Relaxed surfaces of Ti3Si2 (P4/mbm)

Miller indices refer to the conventional cell with roughly a = 6.7 Å, c = 3.4 Å. A slab's termination, or an adsorbate's site, needn't be the most stable one. Unless it was free, the lattice is the bulk crystal's, which may come from another functional.

A (201) slab (16 Si and 24 Ti atoms), relaxed in RPBE:
40
Lattice="6.7339 0 0 0 9.635 0 0 0 23.1482" pbc="T T F"
Si 4.27 3.006 7.242
Si 5.831 7.824 7.242
Ti 4.599 0.357 7.741
Ti 5.502 5.175 7.741
Ti 6.688 2.539 8.104
Ti 3.413 7.357 8.104
Si 2.486 1.836 8.367
Ti 2.264 4.46 8.424
Si 0.881 6.654 8.367
Ti 1.103 9.278 8.424
Si 5.887 0.743 9.825
Si 4.214 5.56 9.825
Ti 4.473 2.89 9.977
Ti 5.628 7.708 9.977
Ti 3.349 0.083 10.306
Ti 0.018 4.901 10.306
Ti 1.206 2.165 10.698
Ti 2.161 6.983 10.698
Si 2.515 4.349 11.026
Si 0.852 9.166 11.026
Si 5.882 3.155 12.122
Si 4.219 7.973 12.122
Ti 5.528 0.521 12.45
Ti 4.573 5.339 12.45
Ti 3.385 2.603 12.842
Ti 6.716 7.421 12.842
Ti 1.106 4.614 13.171
Ti 2.261 9.431 13.171
Si 0.847 1.944 13.324
Si 2.52 6.761 13.324
Ti 5.631 3.044 14.724
Ti 4.47 7.862 14.724
Si 4.248 0.851 14.781
Si 5.853 5.668 14.781
Ti 0.046 0.147 15.045
Ti 3.321 4.965 15.045
Ti 2.135 2.329 15.407
Ti 1.232 7.147 15.407
Si 0.903 4.498 15.906
Si 2.464 9.316 15.906

A (201) slab with H added as an adsorbate (1 H, 16 Si and 24 Ti atoms), relaxed in RPBE with the first 20 atoms held:
41
Lattice="6.7339 0 0 0 9.635 0 0 0 23.1482" pbc="T T F"
Si 4.27 3.006 5.992
Si 5.831 7.824 5.992
Ti 4.599 0.357 6.491
Ti 5.502 5.175 6.491
Ti 6.688 2.539 6.854
Ti 3.413 7.357 6.854
Si 2.486 1.836 7.117
Si 0.881 6.654 7.117
Ti 2.264 4.46 7.174
Ti 1.103 9.278 7.174
Si 5.887 0.743 8.575
Si 4.214 5.56 8.575
Ti 4.473 2.89 8.727
Ti 5.628 7.708 8.727
Ti 3.349 0.083 9.056
Ti 0.018 4.901 9.056
Ti 1.206 2.165 9.448
Ti 2.161 6.983 9.448
Si 2.515 4.349 9.776
Si 0.852 9.166 9.776
Si 5.884 3.161 10.872
Si 4.218 7.975 10.894
Ti 5.529 0.527 11.197
Ti 4.555 5.339 11.192
Ti 6.718 7.393 11.546
Ti 3.385 2.609 11.586
Ti 1.121 4.625 11.918
Ti 2.258 9.438 11.917
Si 0.851 1.952 12.072
Si 2.516 6.786 12.124
Si 4.237 0.86 13.514
Ti 5.632 3.039 13.475
Si 5.853 5.63 13.461
Ti 4.561 7.872 13.533
Ti 0.028 0.144 13.789
Ti 3.325 4.963 13.807
Ti 2.137 2.337 14.157
Ti 1.092 7.203 14.161
Si 0.906 4.509 14.648
Si 2.462 9.322 14.639
H 6.189 8.229 14.754
